Relaxed structures from a DFT study of randomly placed Si atoms on Mo sites in Mo5Si3 (I4/mcm); 6.2 per 100 lattice sites, or 10% of the Mo sites

They can include metastable forms, forms that only their symmetry keeps from distorting, and reference structures, such as a clean host or a free molecule. Many lattices were held, and may come from another functional. Learned potentials proposed many of the starting structures, and made any amorphous part.

A periodic cell (108 Mo and 84 Si atoms), relaxed in PBEsol with the lattice free:
192
Lattice="-9.6038 -9.5961 0.0098 -9.5795 9.5719 -0.0005 0.0071 0.008 -14.6506" pbc="T T T"
Si -11.292 -6.394 -14.592
Si -7.903 -3.191 -14.638
Mo -17.022 -0.745 -14.64
Mo -2.17 0.769 -14.629
Si -4.214 2.262 -14.646
Mo -12.216 5.563 -14.645
Si -6.568 1.577 -14.522
Mo -9.583 -4.786 -13.459
Si -9.602 -9.57 -13.413
Si -4.833 -4.79 -13.431
Mo -14.344 0.007 -13.411
Mo -4.782 -0.029 -13.394
Si -9.476 0.074 -13.438
Mo -9.576 4.793 -13.423
Si -4.775 4.769 -13.445
Si -11.163 -3.105 -12.365
Si -8.008 -6.44 -12.297
Mo -4.131 -2.661 -12.304
Mo -8.817 -2.134 -12.289
Mo -11.701 -0.659 -12.332
Mo -10.184 2.147 -12.27
Mo -5.464 2.651 -12.328
Mo -10.353 -7.426 -12.222
Mo -13.666 -2.637 -12.197
Si -15.988 -1.6 -12.214
Mo -2.141 -0.73 -12.197
Mo -17 0.732 -12.191
Mo -15.085 2.603 -12.204
Mo -12.229 4.047 -12.237
Mo -6.941 5.552 -12.226
Si -11.211 6.396 -12.21
Mo -8.85 7.439 -12.191
Mo -12.246 -5.42 -12.129
Mo -6.935 -4.182 -12.08
Si -6.411 -1.651 -12.121
Mo -7.392 0.689 -12.095
Si -12.714 1.621 -12.1
Si -3.154 1.619 -12.129
Si -7.908 3.194 -12.13
Si -9.578 -9.562 -10.971
Si -14.375 -4.762 -10.983
Mo -9.584 -4.78 -11.037
Mo -14.362 -0.024 -10.968
Si -9.596 -0.006 -10.999
Mo -4.775 -0.003 -10.962
Si -14.372 4.753 -10.979
Mo -9.574 4.8 -10.985
Si -11.89 -4.109 -9.959
Si -11.187 -6.48 -9.862
Si -7.983 -3.111 -9.879
Mo -8.822 -7.41 -9.757
Si -7.299 -5.419 -9.751
Mo -17.003 -0.729 -9.757
Mo -7.427 -0.653 -9.777
Mo -11.701 0.705 -9.759
Mo -2.133 0.703 -9.752
Si -15.967 1.661 -9.76
Si -6.374 1.662 -9.763
Mo -13.637 2.629 -9.757
Mo -4.055 2.675 -9.796
Si -11.189 3.179 -9.803
Mo -6.886 4.104 -9.753
Mo -12.219 5.537 -9.768
Mo -10.3 7.437 -9.763
Mo -15.095 -2.649 -9.743
Mo -5.546 -2.637 -9.734
Mo -10.284 -2.132 -9.723
Si -12.753 -1.663 -9.719
Si -3.182 -1.616 -9.749
Mo -8.847 2.184 -9.747
Si -7.962 6.407 -9.749
Mo -9.657 -4.838 -8.574
Mo -4.805 -0.016 -8.554
Si -14.385 4.741 -8.555
Si -9.592 -9.558 -8.52
Si -14.199 -4.775 -8.526
Mo -14.379 -0.014 -8.541
Si -9.552 -0.034 -8.529
Mo -9.597 4.801 -8.541
Mo -6.944 -4.129 -7.454
Si -8.91 -2.523 -7.502
Si -11.28 -3.149 -7.4
Si -12.761 1.613 -7.385
Si -3.221 1.693 -7.419
Mo -10.365 -7.412 -7.313
Mo -4.089 -2.652 -7.342
Si -16.013 -1.6 -7.31
Si -6.496 -1.626 -7.29
Mo -11.735 -0.674 -7.267
Mo -17.009 0.742 -7.32
Mo -7.441 0.73 -7.341
Mo -10.282 2.133 -7.35
Mo -15.1 2.615 -7.306
Mo -5.524 2.671 -7.345
Si -7.96 3.215 -7.346
Mo -12.191 4.044 -7.314
Mo -6.905 5.538 -7.334
Si -11.219 6.437 -7.323
Mo -8.855 7.439 -7.325
Si -8.015 -6.398 -7.207
Mo -13.689 -2.632 -7.233
Mo -2.158 -0.633 -7.202
Si -11.901 -5.494 -7.057
Si -9.623 -9.543 -6.081
Mo -9.581 -4.694 -6.07
Si -9.58 -0.111 -6.1
Mo -14.371 -0.022 -6.093
Mo -4.808 -0.016 -6.123
Si -14.376 4.746 -6.114
Mo -9.599 4.796 -6.114
Si -4.752 4.755 -6.1
Mo -5.543 -2.678 -4.957
Si -6.396 1.632 -4.975
Mo -8.893 2.161 -4.988
Mo -8.849 -7.436 -4.871
Mo -12.219 -4.177 -4.892
Mo -15.152 -2.664 -4.857
Mo -17.056 -0.771 -4.869
Si -12.028 0.568 -4.88
Si -2.533 0.573 -4.912
Si -15.978 1.573 -4.869
Mo -13.602 2.572 -4.879
Mo -4.024 2.609 -4.888
Si -11.183 3.088 -4.858
Mo -6.931 4.059 -4.866
Mo -12.207 5.441 -4.888
Si -7.993 6.384 -4.894
Mo -10.336 7.43 -4.883
Si -11.157 -6.523 -4.778
Mo -6.92 -5.532 -4.847
Si -7.924 -3.178 -4.771
Si -10.261 -2.436 -4.769
Si -12.757 -1.749 -4.831
Si -3.237 -1.734 -4.832
Mo -7.492 -0.623 -4.724
Si -9.635 -9.537 -3.666
Mo -14.376 -0.041 -3.653
Mo -4.806 -0.01 -3.669
Si -14.354 4.755 -3.661
Mo -9.593 4.777 -3.665
Mo -9.627 -4.791 -3.605
Si -9.62 0.138 -3.623
Si -4.794 4.732 -3.643
Si -6.448 -1.691 -2.552
Mo -2.147 -0.661 -2.561
Mo -13.671 -2.677 -2.462
Mo -8.914 -2.143 -2.47
Si -12.779 1.633 -2.469
Mo -15.142 2.594 -2.459
Si -7.93 3.145 -2.52
Si -11.236 6.413 -2.455
Mo -8.865 7.443 -2.466
Mo -10.33 -7.43 -2.373
Si -8 -6.432 -2.443
Mo -12.24 -5.554 -2.428
Mo -6.943 -4.145 -2.442
Si -15.994 -1.63 -2.424
Mo -11.685 -0.598 -2.379
Si -7.146 0.623 -2.415
Mo -17.032 0.688 -2.423
Si -3.19 1.6 -2.427
Mo -12.24 4.031 -2.424
Mo -6.959 5.533 -2.429
Si -11.249 -3.162 -2.32
Mo -4.162 -2.673 -2.328
Mo -10.203 2.218 -2.311
Mo -5.504 2.595 -2.297
Mo -9.594 -4.805 -1.202
Mo -14.382 -0.01 -1.215
Mo -4.796 -0.041 -1.211
Si -0.025 0.01 -1.225
Si -9.453 0.104 -1.235
Si -4.792 4.742 -1.212
Si -14.392 4.758 -1.209
Mo -9.603 4.82 -1.232
Mo -7.41 -0.747 -0.065
Mo -8.893 -7.442 0.008
Mo -6.938 -5.548 -0.02
Mo -12.267 -4.102 -0.012
Mo -15.142 -2.67 0.009
Si -5.399 -2.34 -0.005
Mo -10.312 -2.089 -0.023
Si -12.791 -1.699 -0.045
Si -3.092 -1.574 -0.041
Si -12.041 0.608 -0.021
Si -16.011 1.579 0.007
Si -9.019 2.492 -0.022
Mo -13.673 2.587 0.007
Si -11.307 3.195 0.004
Mo -6.999 4.015 -0.023
Si -7.972 6.386 -0.003
Mo -10.268 7.448 0

A periodic cell (108 Mo and 84 Si atoms), relaxed in PBEsol with the lattice free:
192
Lattice="-9.6279 9.6326 -0.0063 4.7996 4.794 12.1216 9.5918 9.5998 -4.8503" pbc="T T T"
Si 9.546 9.638 -3.627
Si 4.803 14.402 -3.644
Mo -0.017 14.456 -3.531
Si 1.735 12.762 -2.606
Mo 2.119 10.346 -2.49
Mo 5.495 6.948 -2.433
Si 3.112 7.973 -2.431
Mo 7.391 8.8 -2.4
Si 6.442 11.136 -2.4
Mo -0.69 11.781 -2.401
Mo 8.799 11.822 -2.444
Si 4.157 11.865 -2.425
Si 7.15 13.78 -2.351
Mo 2.606 15.133 -2.425
Si -1.588 16.03 -2.365
Mo 0.681 17.144 -2.391
Mo -2.703 13.796 -2.277
Si 3.133 17.631 -2.297
Si 4.786 4.827 -1.191
Mo -4.842 9.618 -1.208
Si -0.037 9.579 -1.244
Si 9.561 9.661 -1.2
Si 0.296 14.122 -1.202
Si 4.717 14.361 -1.223
Mo 4.706 9.555 -1.128
Mo 5.323 12.246 -0.159
Si -1.624 3.11 -0.1
Si -2.327 5.448 -0.105
Mo 0.75 2.173 -0.016
Mo 2.624 4.05 0.026
Si 1.553 6.406 -0.007
Mo 4.034 6.93 -0.008
Mo -5.59 6.992 0.025
Mo -0.802 7.435 0.01
Si -3.245 7.937 0
Si 6.355 7.929 0.043
Mo -7.505 8.903 -0.008
Mo 2.052 8.858 -0.021
Mo -2.229 10.319 -0.018
Mo 7.414 10.32 -0.012
Si -6.437 11.226 0.006
Mo 0.687 11.741 -0.037
Mo 10.302 11.806 -0.017
Mo -4.107 12.255 -0.01
Si -1.633 12.75 -0.045
Si 7.923 12.733 0.047
Mo 2.601 13.731 0.019
Si -2.258 15.072 -0.023
Si 1.58 16.117 -0.011
Mo 4.105 16.521 -0.009
Mo -0.778 17.138 -0.011
Si 3.101 11.163 0.111
Mo 6.884 14.999 0.066
Mo 2.061 18.626 0.152
Mo -0.025 14.473 1.132
Mo -0.112 4.804 1.209
Si 4.811 4.826 1.197
Mo -4.845 9.6 1.248
Si -0.082 9.606 1.197
Si 9.562 9.654 1.235
Si 5.117 9.942 1.196
Si 4.805 14.338 1.23
Mo 9.59 14.4 1.226
Si 3.212 8.078 2.248
Si 3.167 17.536 2.224
Mo -2.679 13.801 2.309
Si 1.583 3.207 2.406
Mo 2.614 5.572 2.414
Mo -4.121 6.934 2.425
Mo 5.465 6.94 2.423
Mo 0.75 7.452 2.414
Mo -2.219 8.893 2.387
Mo 7.389 8.916 2.409
Mo 2.053 10.314 2.406
Mo -7.515 10.365 2.388
Mo -0.806 11.783 2.412
Mo 8.823 11.785 2.441
Mo 4.063 12.226 2.408
Mo -5.56 12.3 2.39
Si 11.276 12.694 2.407
Si 1.547 12.788 2.375
Si 7.28 13.823 2.437
Mo 2.636 15.093 2.437
Si 7.967 16.128 2.389
Si 2.406 19.787 2.447
Si -1.626 6.5 2.55
Si -3.251 11.266 2.488
Si -1.635 16.108 2.484
Mo 5.423 16.553 2.54
Mo 0.738 17.071 2.457
Si 6.411 11.412 2.665
Mo 4.763 9.604 3.529
Mo -0.056 4.789 3.649
Si -0.05 9.623 3.625
Si 9.581 9.636 3.633
Si 4.809 14.335 3.626
Si -4.84 14.411 3.631
Mo -0.044 14.428 3.623
Mo 9.6 14.401 3.639
Mo 4.74 19.226 3.554
Mo -4.827 9.622 3.741
Si -3.13 7.897 4.716
Si 3.127 11.196 4.732
Si -6.483 11.267 4.655
Mo 2.117 18.58 4.74
Mo 2.607 4.104 4.834
Si 1.572 6.417 4.833
Mo 4.039 6.978 4.824
Mo -0.721 7.484 4.848
Si 6.392 8.005 4.806
Mo 2.14 8.848 4.831
Mo 0.703 11.794 4.83
Mo 10.322 11.774 4.845
Si -1.703 12.809 4.819
Mo 2.606 13.706 4.814
Mo 12.217 13.685 4.812
Mo 6.952 15.08 4.758
Si 1.639 16.079 4.819
Si 4.111 16.961 4.83
Mo -0.777 17.088 4.84
Mo 8.903 17.089 4.837
Si 6.458 17.602 4.794
Mo -2.177 10.324 4.859
Mo 7.42 10.34 4.87
Mo -2.709 15.171 4.851
Mo -4.242 12.294 5.026
Mo 5.389 12.252 5.035
Si 7.946 12.765 4.951
Si 3.139 20.851 5.085
Si 0.014 9.644 6.047
Mo 4.758 9.581 6.015
Mo -0.026 14.422 6.023
Si 4.72 14.446 6.039
Si 4.735 4.824 6.07
Si -4.49 9.351 6.068
Si 9.605 9.604 6.056
Mo 9.6 14.393 6.069
Mo 4.774 19.208 6.091
Si 7.907 16.01 7.124
Mo 2.151 10.379 7.248
Si -3.137 11.242 7.233
Si 1.661 12.826 7.247
Mo 5.449 16.587 7.153
Mo 0.717 17.088 7.23
Mo 7.418 18.534 7.206
Mo 2.611 5.547 7.276
Mo 5.542 6.96 7.253
Mo 0.729 7.494 7.289
Si 3.167 8.002 7.3
Mo 7.431 8.843 7.269
Mo -2.15 8.95 7.256
Si 6.477 11.178 7.275
Mo -0.707 11.829 7.25
Mo 8.894 11.755 7.293
Si 4.157 11.898 7.258
Si -5.441 11.964 7.28
Si 11.215 12.779 7.277
Mo 6.914 13.648 7.276
Mo -2.686 13.705 7.263
Mo 12.199 15.123 7.303
Mo 2.596 15.174 7.262
Si -1.63 16.029 7.256
Mo 10.218 17.065 7.345
Mo 2.111 19.95 7.308
Si 6.341 20.844 7.279
Mo 4.045 21.893 7.312
Si 3.15 17.661 7.45
Si 4.758 4.807 8.469
Mo 4.781 9.593 8.457
Si -0.012 9.656 8.481
Mo -0.016 14.441 8.48
Si 4.72 14.412 8.45
Mo 9.55 14.378 8.477
Si -0.041 19.203 8.494
Mo -4.192 12.28 9.56
Mo 5.424 12.257 9.559
Si 1.608 6.452 9.747
Mo 4.071 6.957 9.696
Si 6.397 7.988 9.688
Mo 7.42 10.298 9.694
Mo -2.2 10.363 9.696
Si 3.156 11.227 9.684
Mo 0.685 11.81 9.652
Si -1.678 12.823 9.679
Mo 2.592 13.696 9.715
Mo -2.69 15.167 9.688
Si 1.602 16.076 9.712
Mo -0.769 17.071 9.712
Mo 2.114 8.943 9.765
Si 4.776 4.796 10.904
Mo 4.796 9.606 10.887
Si 0.008 9.688 10.921

A periodic cell (108 Mo and 84 Si atoms), relaxed in PBEsol with the lattice free:
192
Lattice="0.0042 -9.5988 -9.7188 -9.6112 9.6067 -4.8631 9.5987 9.5955 -4.8605" pbc="T T T"
Si -0.017 9.631 -18.248
Mo 2.64 5.542 -16.984
Mo 0.705 7.484 -17.007
Si -1.635 6.467 -16.912
Si -4.833 4.815 -15.801
Si 4.834 4.859 -15.778
Si -0.022 9.593 -15.794
Mo -0.027 4.839 -15.651
Mo 0.706 11.79 -14.661
Si 7.064 0.593 -14.569
Mo -2.159 0.765 -14.558
Si -6.4 1.592 -14.604
Mo 0.674 2.141 -14.567
Mo -4.057 2.649 -14.586
Mo 5.525 2.608 -14.587
Mo 2.686 4.106 -14.567
Mo -2.682 5.529 -14.56
Si 1.64 6.456 -14.623
Si -3.167 7.991 -14.59
Si 3.152 1.654 -14.525
Si -1.609 3.239 -14.489
Mo 4.097 6.954 -14.461
Mo 2.122 9.026 -14.499
Mo -2.173 10.32 -14.539
Mo -0.631 7.521 -14.425
Mo -4.803 -0.009 -13.383
Mo 4.779 0.014 -13.355
Si -4.826 4.821 -13.373
Si 4.911 4.861 -13.382
Mo -0.135 14.411 -13.367
Si 0.031 -0.024 -13.342
Si 0.365 4.438 -13.308
Si 0.019 9.718 -13.35
Mo 7.444 -0.641 -12.273
Si -1.61 6.354 -12.271
Mo 2.61 -4.064 -12.15
Si -1.703 -3.214 -12.244
Mo -4.17 -2.635 -12.229
Si 3.121 -1.619 -12.154
Mo -2.175 -0.782 -12.154
Mo -7.438 0.747 -12.191
Si -3.17 1.605 -12.161
Mo -0.696 2.149 -12.165
Mo 8.935 2.126 -12.154
Mo -5.501 2.651 -12.161
Mo 4.082 2.669 -12.156
Mo -2.675 4.091 -12.162
Mo 6.987 4.117 -12.244
Mo 2.665 5.384 -12.196
Mo -6.952 5.539 -12.158
Si 0.666 7.063 -12.187
Si 5.397 7.295 -12.158
Si 2.495 10.194 -12.162
Si -3.218 11.255 -12.155
Si 1.545 12.62 -12.172
Mo 5.519 -2.636 -12.146
Si 0.618 -2.536 -12.141
Si -6.456 -1.593 -12.07
Mo 2.153 0.705 -12.146
Si 6.417 1.648 -12.053
Si -7.941 3.204 -12.144
Mo -4.082 6.983 -12.147
Si 3.042 7.868 -12.137
Mo -2.184 8.846 -12.134
Mo -0.813 11.829 -12.139
Si 1.669 3.081 -11.776
Mo 0.032 -4.844 -10.966
Mo -4.808 -0.003 -10.959
Si 4.918 4.876 -10.971
Si 0.033 9.744 -10.952
Si 0.016 -0.048 -10.935
Mo 4.788 -0.015 -10.923
Si -4.819 4.795 -10.928
Mo 0.042 4.81 -10.914
Mo -4.814 9.605 -10.934
Mo 4.801 9.63 -10.939
Mo -0.023 14.393 -10.879
Si 7.269 5.406 -9.968
Mo -0.585 7.528 -9.944
Mo 0.762 -7.464 -9.752
Mo -0.704 -2.209 -9.816
Si -3.19 -1.703 -9.826
Mo -2.172 0.691 -9.773
Si -6.385 1.68 -9.795
Si 7.996 3.118 -9.837
Si -1.585 3.205 -9.778
Si -8.051 6.429 -9.757
Mo 4.125 6.933 -9.818
Mo -5.523 6.963 -9.754
Mo 2.127 8.997 -9.816
Mo 2.616 13.74 -9.842
Si -1.585 -6.617 -9.732
Mo 2.671 -5.564 -9.724
Si -2.257 -4.246 -9.712
Si 1.634 -3.221 -9.657
Mo 4.058 -2.628 -9.738
Mo 2.136 -0.726 -9.703
Si 3.171 1.628 -9.714
Mo -4.016 2.645 -9.702
Mo 5.529 2.663 -9.737
Mo 2.799 4.119 -9.662
Mo -2.674 5.514 -9.743
Si -3.135 7.984 -9.704
Mo -2.186 10.372 -9.743
Si 3.19 11.278 -9.659
Mo -4.121 12.245 -9.707
Mo -2.689 15.044 -9.737
Mo -0.778 17.043 -9.697
Mo 0.646 2.093 -9.577
Mo -6.976 4.128 -9.589
Si 1.669 6.412 -9.599
Si 6.384 7.964 -9.584
Mo 0.693 11.814 -9.614
Si -1.625 12.787 -9.609
Si 1.56 16.025 -9.616
Si -0.374 5.268 -8.574
Mo 0.041 -4.856 -8.528
Mo -4.805 0.029 -8.526
Si -0.057 -0.043 -8.512
Mo 4.792 0.004 -8.511
Si -4.847 4.826 -8.501
Si 5.049 4.846 -8.514
Mo -4.82 9.588 -8.523
Si -0.015 9.621 -8.525
Mo 4.772 9.619 -8.494
Mo -0.039 14.435 -8.417
Si 1.638 3.278 -7.463
Si -1.583 -3.182 -7.352
Mo -2.641 4.1 -7.367
Si 3.142 8.006 -7.397
Si 6.389 11.261 -7.369
Mo 0.762 -2.155 -7.286
Si 3.182 -1.6 -7.29
Mo -2.189 -0.8 -7.341
Mo 2.154 0.758 -7.294
Si -3.105 1.616 -7.315
Mo -5.563 2.618 -7.296
Si -0.625 2.553 -7.347
Mo 4.091 2.663 -7.309
Si -7.388 5.385 -7.295
Mo 2.73 5.535 -7.334
Mo -4.099 6.951 -7.31
Mo -8.865 7.416 -7.277
Mo 0.674 7.463 -7.342
Si -6.426 7.914 -7.302
Mo -2.149 8.917 -7.312
Mo -7.444 10.299 -7.322
Mo 2.13 10.361 -7.252
Si -3.223 11.223 -7.295
Mo -0.768 11.777 -7.254
Mo -5.562 12.247 -7.3
Mo 4.028 12.272 -7.273
Mo -2.664 13.69 -7.26
Si 7.976 6.519 -7.174
Mo 5.482 6.974 -7.202
Mo 7.426 8.963 -7.19
Si 1.577 12.833 -7.233
Si 7.232 4.191 -7.13
Si -1.698 6.517 -6.977
Mo -0.016 4.805 -6.223
Mo 0.045 -4.809 -6.108
Si -0.066 -0.01 -6.101
Si -4.83 4.824 -6.098
Si 4.806 4.767 -6.072
Mo -4.797 9.58 -6.083
Si -0.028 9.602 -6.072
Mo 4.756 9.63 -6.074
Mo 0.641 2.127 -5.013
Si 1.612 6.385 -5.03
Mo -0.838 -2.194 -4.899
Mo 2.128 -0.775 -4.859
Mo -2.183 0.722 -4.87
Si 3.139 1.597 -4.897
Mo -4.036 2.668 -4.9
Mo 2.612 4.064 -4.88
Mo -5.551 6.967 -4.855
Si 6.37 7.887 -4.854
Si -3.147 7.972 -4.882
Mo -7.444 8.828 -4.877
Mo 2.139 8.884 -4.893
Si -1.627 3.213 -4.751
Mo -2.692 5.499 -4.844
Mo 4.012 6.968 -4.829
Mo -0.629 7.455 -4.716
Si -0.012 -0.046 -3.665
Mo 0.026 4.787 -3.706
Si -4.832 4.77 -3.647
Si 4.756 4.804 -3.64
Mo -0.696 2.112 -2.454
Si 1.61 3.155 -2.502
Mo -2.651 4.102 -2.294
Si 0.001 -0.007 -1.216
